Relaxed structures: P21 HfZrO4(001) [ferroelectric hafnia (100)] on P41212 SiO2(001)

1 cell of HfZrO4(001) on 1 of SiO2(001), with [100] along [100]; the film is strained by −1.7% and −2.1% in the plane and +1.6% along its normal. The learned potential PET-MAD placed the film on the substrate, for up to three pairs of terminations. DFT then relaxed up to 6 Å on each side of the interface, with the rest of the substrate held and the rest of the film rigid, and the same atoms of each slab alone.

The interface (8 Hf, 54 O, 11 Si and 8 Zr atoms), relaxed in r2SCAN+rVV10:
81
Lattice="4.9536 0 0 0 4.9536 0 0 0 53.76" pbc="T T F"
O 3.043 1.301 6.95
Si 1.907 0.943 7.876
O 1.261 4.457 8.175
O 1.221 1.936 8.947
Si 1.504 3.454 9.422
O 3.039 3.633 9.895
O 0.56 3.786 10.683
Si 3.986 3.989 11.15
O 3.769 0.571 11.593
O 3.651 3.046 12.415
Si 3.441 1.513 12.864
O 1.908 1.302 13.314
O 4.385 1.174 14.128
Si 0.964 0.964 14.578
O 1.174 4.385 15.028
O 1.302 1.908 15.842
Si 1.513 3.441 16.292
O 3.046 3.651 16.742
O 0.569 3.779 17.556
Si 3.989 3.989 18.006
O 3.779 0.569 18.456
O 3.651 3.046 19.27
Si 3.441 1.513 19.72
O 1.902 1.313 20.162
O 4.378 1.159 20.985
Si 0.963 0.958 21.425
O 1.194 4.379 21.867
O 1.292 1.901 22.693
Si 1.611 3.428 23.098
O 3.191 3.601 23.408
O 0.709 3.793 24.426
Si 4.076 3.575 24.778
O 3.723 2.283 25.654
O 3.452 4.685 25.787
O 1.25 1.674 26.429
Hf 2.184 3.339 26.935
Hf 4.524 1.005 27.162
O 0.494 4.117 27.632
O 3.149 2.238 28.3
O 3.149 4.711 28.469
O 0.479 1.616 29.02
Zr 4.502 3.488 29.53
Zr 2.204 0.998 29.877
O 1.272 4.088 30.378
O 3.569 2.246 30.96
O 3.57 4.719 31.141
O 1.241 1.649 31.683
Hf 2.216 3.469 32.195
Hf 4.501 0.994 32.545
O 0.518 4.13 33.057
O 3.143 2.242 33.605
O 3.142 4.72 33.775
O 0.492 1.637 34.34
Zr 4.5 3.483 34.862
Zr 2.202 1.003 35.209
O 1.258 4.103 35.732
O 3.562 2.237 36.295
O 3.564 4.715 36.467
O 1.24 1.649 37.015
Hf 2.215 3.469 37.527
Hf 4.5 0.994 37.877
O 0.517 4.13 38.389
O 3.142 2.242 38.937
O 3.141 4.72 39.106
O 0.49 1.637 39.672
Zr 4.499 3.483 40.194
Zr 2.201 1.003 40.54
O 1.257 4.103 41.064
O 3.555 2.228 41.578
O 3.548 4.706 41.871
O 1.204 1.699 42.317
Hf 2.201 3.443 42.882
Hf 4.523 0.981 43.211
O 0.624 4.255 43.812
O 3.201 2.214 44.167
O 3.234 4.693 44.655
O 0.618 1.825 44.958
Zr 4.535 3.398 45.652
Zr 2.151 0.973 45.838
O 0.905 4.527 46.63
O 3.315 2.246 46.808

The strained slab of P21 HfZrO4(001) [ferroelectric hafnia (100)] alone (8 Hf, 32 O and 8 Zr atoms), relaxed in r2SCAN+rVV10:
48
Lattice="4.9536 0 0 0 4.9536 0 0 0 34.56" pbc="T T F"
O 3.34 4.741 6.85
O 0.912 2.061 7.054
Hf 2.159 3.469 7.787
Hf 4.541 0.923 8.002
O 0.662 4.33 8.683
O 3.226 2.236 8.948
O 3.229 4.706 9.468
O 0.581 1.741 9.848
Zr 4.534 3.467 10.441
Zr 2.196 0.974 10.758
O 1.246 4.143 11.328
O 3.547 2.226 11.8
O 3.57 4.7 12.081
O 1.24 1.644 12.59
Hf 2.215 3.465 13.102
Hf 4.5 0.99 13.452
O 0.516 4.125 13.964
O 3.142 2.237 14.511
O 3.14 4.715 14.681
O 0.49 1.633 15.246
Zr 4.499 3.479 15.769
Zr 2.2 0.999 16.115
O 1.256 4.098 16.639
O 3.56 2.233 17.202
O 3.562 4.71 17.374
O 1.239 1.644 17.922
Hf 2.213 3.465 18.434
Hf 4.499 0.99 18.784
O 0.515 4.125 19.296
O 3.14 2.237 19.843
O 3.139 4.715 20.013
O 0.489 1.633 20.578
Zr 4.498 3.479 21.101
Zr 2.199 0.999 21.447
O 1.255 4.098 21.971
O 3.554 2.223 22.485
O 3.547 4.702 22.778
O 1.203 1.695 23.224
Hf 2.2 3.438 23.788
Hf 4.522 0.977 24.117
O 0.623 4.25 24.718
O 3.2 2.21 25.074
O 3.233 4.689 25.561
O 0.616 1.82 25.865
Zr 4.534 3.393 26.559
Zr 2.149 0.968 26.745
O 0.904 4.522 27.537
O 3.314 2.241 27.715

The interface (8 Hf, 54 O, 11 Si and 8 Zr atoms), relaxed in r2SCAN+rVV10:
81
Lattice="4.9536 0 0 0 4.9536 0 0 0 53.76" pbc="T T F"
O 3.043 1.301 6.951
Si 1.907 0.943 7.877
O 1.261 4.457 8.176
O 1.221 1.936 8.948
Si 1.504 3.454 9.423
O 3.039 3.633 9.896
O 0.56 3.786 10.684
Si 3.986 3.989 11.151
O 3.769 0.571 11.594
O 3.651 3.046 12.415
Si 3.441 1.513 12.865
O 1.908 1.302 13.315
O 4.385 1.174 14.129
Si 0.964 0.964 14.579
O 1.174 4.385 15.029
O 1.302 1.908 15.843
Si 1.513 3.441 16.293
O 3.046 3.651 16.743
O 0.569 3.779 17.557
Si 3.989 3.989 18.007
O 3.779 0.569 18.457
O 3.651 3.046 19.271
Si 3.441 1.513 19.721
O 1.902 1.313 20.163
O 4.378 1.161 20.986
Si 0.962 0.959 21.425
O 1.19 4.378 21.869
O 1.293 1.901 22.694
Si 1.613 3.428 23.097
O 3.194 3.603 23.401
O 0.713 3.79 24.429
Si 4.075 3.577 24.773
O 3.735 2.282 25.645
O 3.45 4.686 25.779
O 1.278 1.639 26.442
Zr 2.171 3.347 26.947
Zr 4.527 1.014 27.171
O 0.463 4.088 27.652
O 3.15 2.239 28.329
O 3.141 4.713 28.497
O 0.506 1.648 29.035
Hf 4.49 3.481 29.539
Hf 2.208 0.993 29.888
O 1.24 4.121 30.384
O 3.568 2.249 30.949
O 3.562 4.719 31.132
O 1.259 1.635 31.684
Zr 2.204 3.481 32.207
Zr 4.502 1 32.553
O 0.492 4.1 33.077
O 3.142 2.235 33.64
O 3.14 4.712 33.812
O 0.51 1.646 34.36
Hf 4.489 3.467 34.872
Hf 2.204 0.992 35.222
O 1.233 4.127 35.734
O 3.562 2.239 36.281
O 3.563 4.717 36.451
O 1.26 1.635 37.016
Zr 2.205 3.481 37.539
Zr 4.503 1 37.885
O 0.494 4.1 38.409
O 3.143 2.235 38.972
O 3.141 4.712 39.144
O 0.511 1.646 39.691
Hf 4.49 3.467 40.204
Hf 2.205 0.992 40.554
O 1.235 4.127 41.066
O 3.559 2.225 41.573
O 3.544 4.705 41.855
O 1.232 1.678 42.325
Zr 2.19 3.455 42.898
Zr 4.524 0.994 43.213
O 0.585 4.233 43.817
O 3.22 2.233 44.189
O 3.222 4.711 44.705
O 0.647 1.852 44.979
Hf 4.536 3.405 45.656
Hf 2.151 0.988 45.869
O 0.907 4.542 46.618
O 3.331 2.264 46.809

The strained slab of P21 HfZrO4(001) [ferroelectric hafnia (100)] alone (8 Hf, 32 O and 8 Zr atoms), relaxed in r2SCAN+rVV10:
48
Lattice="4.9536 0 0 0 4.9536 0 0 0 34.56" pbc="T T F"
O 3.314 4.732 6.85
O 0.913 2.046 7.036
Zr 2.142 3.465 7.811
Zr 4.529 0.929 7.998
O 0.614 4.314 8.698
O 3.236 2.238 8.988
O 3.198 4.708 9.489
O 0.618 1.782 9.847
Hf 4.519 3.468 10.439
Hf 2.191 0.975 10.775
O 1.202 4.181 11.335
O 3.543 2.236 11.78
O 3.552 4.707 12.076
O 1.251 1.637 12.591
Zr 2.196 3.482 13.113
Zr 4.494 1.002 13.459
O 0.485 4.102 13.983
O 3.134 2.236 14.546
O 3.132 4.714 14.718
O 0.502 1.648 15.266
Hf 4.481 3.469 15.778
Hf 2.196 0.994 16.128
O 1.226 4.129 16.64
O 3.554 2.241 17.187
O 3.556 4.719 17.357
O 1.252 1.637 17.922
Zr 2.197 3.482 18.445
Zr 4.495 1.002 18.791
O 0.486 4.102 19.315
O 3.135 2.236 19.878
O 3.134 4.714 20.05
O 0.504 1.648 20.597
Hf 4.482 3.469 21.11
Hf 2.197 0.994 21.46
O 1.227 4.129 21.972
O 3.551 2.227 22.479
O 3.536 4.706 22.761
O 1.224 1.68 23.231
Zr 2.182 3.457 23.805
Zr 4.516 0.996 24.119
O 0.577 4.235 24.723
O 3.212 2.235 25.095
O 3.215 4.713 25.611
O 0.639 1.853 25.885
Hf 4.528 3.407 26.562
Hf 2.143 0.99 26.775
O 0.899 4.544 27.524
O 3.324 2.266 27.715
